Relaxed structures: I41/a NbO2(101) on Fd-3m Si(111)

1 cell of NbO2(101) on 8 of Si(111), with [11-1] along [2-31]; the film is strained by +2.8% and −2.8% in the plane and +0.4% along its normal. The learned potential PET-MAD placed the film on the substrate, for up to three pairs of terminations. DFT then relaxed up to 6 Å on each side of the interface, with the rest of the substrate held and the rest of the film rigid, and the same atoms of each slab alone.

The strained slab of I41/a NbO2(101) alone (80 Nb and 160 O atoms), relaxed in r2SCAN+rVV10:
240
Lattice="-1.9202 9.9774 0 -9.6007 -3.3258 0 0 0 40.96" pbc="T T F"
O -6.734 -0.924 6.678
O -2.881 5.736 6.684
O -7.328 1.91 7.262
O -9.755 3.303 7.33
O -4.002 -0.01 7.359
O -3.479 8.548 7.39
Nb -7.55 -2.334 7.566
Nb -5.746 0.796 7.624
Nb -3.697 4.339 7.607
Nb -1.915 7.437 7.614
O -4.695 2.605 7.904
O -10.482 5.915 7.855
O -1.577 1.377 8.265
O -7.343 4.661 8.293
Nb -8.249 3.055 8.449
Nb -2.499 -0.199 8.516
O -8.574 -1.101 8.638
O -2.135 4.06 8.686
O -4.751 5.54 8.662
O -7.911 7.351 8.654
Nb -0.604 3.051 9.179
Nb -6.378 6.353 9.187
O -6.118 0.141 9.445
O -2.274 6.827 9.433
O -9.167 1.512 9.587
O -5.365 8.118 9.606
Nb -5.077 1.87 9.933
Nb -10.897 5.271 9.948
Nb -7.124 -1.568 10.059
O -3.391 0.871 10.143
Nb -3.265 5.117 10.143
O -3.001 9.536 10.146
O -6.809 2.875 10.191
O -9.181 4.258 10.182
O -1.032 2.332 10.933
O -4.172 3.595 10.888
O -9.86 6.906 10.948
O -6.779 5.654 10.964
O -5.571 -1.54 11.527
O -7.874 -0.218 11.537
Nb -9.675 0.786 11.453
Nb -7.799 3.898 11.499
O -1.769 5.103 11.543
O -4.019 6.415 11.547
Nb -5.727 7.364 11.471
Nb -1.992 0.643 11.704
O -5.465 1.355 12.038
O -1.575 7.975 12.014
O -2.943 -0.891 12.369
O -8.612 2.407 12.385
Nb -6.329 -0.201 12.694
O -0.334 0.528 12.826
O -2.925 2.015 12.818
O -6.251 3.976 12.888
O -8.506 5.273 12.879
Nb -2.439 6.545 12.932
Nb -4.522 3.152 13.054
Nb -10.071 6.366 13.072
O -9.978 0.138 13.479
O -6.14 6.809 13.511
O -3.458 4.765 13.637
O -7.285 -1.87 13.67
Nb -1.283 1.88 14.093
O -7.232 0.835 14.249
O -10.594 2.742 14.198
O -3.584 7.558 14.187
O -4.979 -0.457 14.261
Nb -6.987 5.326 14.388
Nb -8.859 1.833 14.473
Nb -5.224 8.614 14.489
O -4.894 2.282 14.865
O -10.64 5.634 14.927
O -7.982 3.599 15.018
O -2.202 0.299 15.084
Nb -7.831 -2.58 15.472
Nb -3.788 3.939 15.458
Nb -2.043 7.239 15.557
O -9.465 -1.589 15.691
O -2.112 3.038 15.694
O -5.44 4.989 15.743
O -8.02 6.496 15.767
Nb -5.826 0.704 15.852
O -9.407 1.122 16.274
O -5.553 7.788 16.31
O -2.884 5.753 16.434
O -6.727 -0.88 16.466
Nb -2.57 -0.574 16.89
Nb -8.541 2.863 16.876
Nb -6.569 6.006 17.015
O -4.178 0.555 17.116
O -6.755 2.063 17.134
O -10.111 3.952 17.059
O -2.761 8.581 17.067
Nb -0.758 2.775 17.253
O -4.194 3.49 17.58
O -9.948 6.819 17.593
O -1.671 1.226 17.871
O -7.438 4.55 17.864
Nb -5.096 1.935 18.201
O -8.702 -0.661 18.334
O -1.691 4.152 18.325
Nb -10.807 5.356 18.44
O -5.018 6.113 18.395
O -7.273 7.409 18.387
Nb -6.918 -1.475 18.58
Nb -3.288 5.289 18.562
O -2.987 -1.032 19.019
O -8.745 2.274 18.987
O -2.225 6.902 19.145
O -6.051 0.267 19.178
Nb -9.65 0.691 19.601
O -9.361 4.878 19.706
O -2.35 9.695 19.695
O -3.746 1.68 19.769
O -5.998 2.971 19.757
Nb -5.754 7.462 19.895
Nb -2.071 0.773 19.997
Nb -7.626 3.97 19.98
O -7.486 -2.207 20.435
O -3.661 4.418 20.372
O -6.749 5.735 20.526
O -0.968 2.436 20.591
Nb -6.598 -0.444 20.98
Nb -2.555 6.075 20.965
Nb -10.41 6.049 21.065
O -8.231 0.547 21.198
O -10.479 1.849 21.202
O -4.866 -1.345 21.274
O -4.207 7.125 21.25
Nb -4.593 2.841 21.36
O -2.399 -0.053 21.817
O -8.173 3.258 21.782
O -1.651 7.89 21.942
O -5.494 1.257 21.974
Nb -1.336 1.562 22.398
Nb -7.308 4.999 22.384
Nb -5.336 8.142 22.522
O -9.208 -2.586 22.575
O -2.945 2.691 22.624
O -5.522 4.199 22.641
O -8.877 6.088 22.567
Nb -9.125 1.585 22.761
O -6.795 -1.021 23.101
O -2.961 5.626 23.088
O -10.038 0.036 23.379
O -6.204 6.686 23.371
Nb -3.863 4.072 23.709
O -7.468 1.475 23.841
O -10.059 2.962 23.833
Nb -7.653 -2.485 23.948
O -4.119 -0.432 23.895
O -3.784 8.249 23.903
Nb -5.684 0.661 24.088
Nb -2.055 7.425 24.07
O -1.753 1.104 24.527
O -7.511 4.411 24.495
O -4.818 2.403 24.685
O -10.592 5.712 24.652
Nb -8.417 2.827 25.108
O -8.797 -1.472 25.203
O -8.127 7.014 25.214
O -2.512 3.816 25.276
O -4.765 5.107 25.265
Nb -2.6 -0.379 25.403
Nb -0.837 2.909 25.504
Nb -6.393 6.106 25.488
O -6.253 -0.071 25.942
O -2.427 6.555 25.88
O -5.515 7.871 26.034
O -9.336 1.246 26.099
Nb -5.364 1.692 26.487
Nb -10.922 4.886 26.473
Nb -7.257 -1.792 26.573
O -6.998 2.684 26.706
O -9.246 3.985 26.709
O -3.633 0.792 26.782
O -2.973 9.262 26.758
Nb -3.359 4.977 26.868
O -1.166 2.083 27.325
O -6.94 5.394 27.29
O -10.018 6.7 27.45
O -4.26 3.393 27.481
Nb -9.704 0.373 27.906
Nb -6.074 7.135 27.891
Nb -2.182 0.301 28.03
O -5.724 -1.752 28.074
O -7.974 -0.449 28.083
O -1.711 4.827 28.132
O -4.288 6.336 28.149
Nb -7.892 3.721 28.269
O -5.561 1.115 28.608
O -1.727 7.763 28.595
O -8.777 2.154 28.933
O -4.988 8.835 28.938
Nb -2.629 6.207 29.225
O -2.928 1.715 29.319
O -8.75 5.076 29.311
Nb -6.42 -0.365 29.449
O -0.633 0.474 29.458
O -6.357 3.798 29.458
Nb -4.521 2.778 29.578
Nb -10.439 6.181 29.552
O -7.455 -2.097 30.041
O -10.115 -0.035 30.035
O -6.356 6.659 30.017
O -3.592 4.567 30.083
O -5.085 -0.697 30.802
O -7.402 0.662 30.776
Nb -1.525 1.836 30.824
Nb -7.278 5.166 30.841
O -1.231 5.951 30.828
O -3.556 7.317 30.806
Nb -9.183 1.647 31.021
Nb -5.219 8.239 30.996
O -5.047 2.061 31.437
O -10.794 5.391 31.414
O -2.413 0.069 31.507
O -8.174 3.403 31.511
Nb -3.962 3.819 31.841
Nb -9.729 7.158 31.818
O -5.682 4.707 32.048
O -9.528 -1.973 32.054
Nb -5.965 0.453 32.526
O -2.454 2.879 32.497
O -8.211 6.215 32.474
Nb -2.121 7.08 32.491
O -6.939 -1.119 32.734
O -3.087 5.518 32.746
O -9.48 0.933 33.048
O -5.633 7.579 33.04
Nb -2.691 -0.6 33.325
Nb -0.815 2.458 33.344
Nb -8.471 2.742 33.336
Nb -6.579 5.793 33.348
O -4.438 0.18 33.641
O -10.202 3.523 33.648
O -3.064 8.265 33.642
O -6.917 1.618 33.669
O -1.559 1.037 34.256
O -7.327 4.37 34.257
